Relaxed crystal structures

Fe6Zn5 (C2/m), relaxed in r2SCAN:
{"group": "C2/m", "cell": {"a": 10.058, "b": 7.881, "c": 7.458, "beta": 104.64}, "sites": [["Fe", "4e", 0.25, 0.25, 0], ["Fe", "4g", 0, 0.1886, 0], ["Fe", "4i", 0.1216, 0, 0.8133], ["Fe", "4i", 0.3611, 0, 0.4973], ["Fe", "8j", 0.2296, 0.2787, 0.3303], ["Zn", "4i", 0.1092, 0, 0.4559], ["Zn", "4i", 0.1977, 0, 0.1697], ["Zn", "4i", 0.3886, 0, 0.8889], ["Zn", "8j", 0.0321, 0.2987, 0.6931]]}
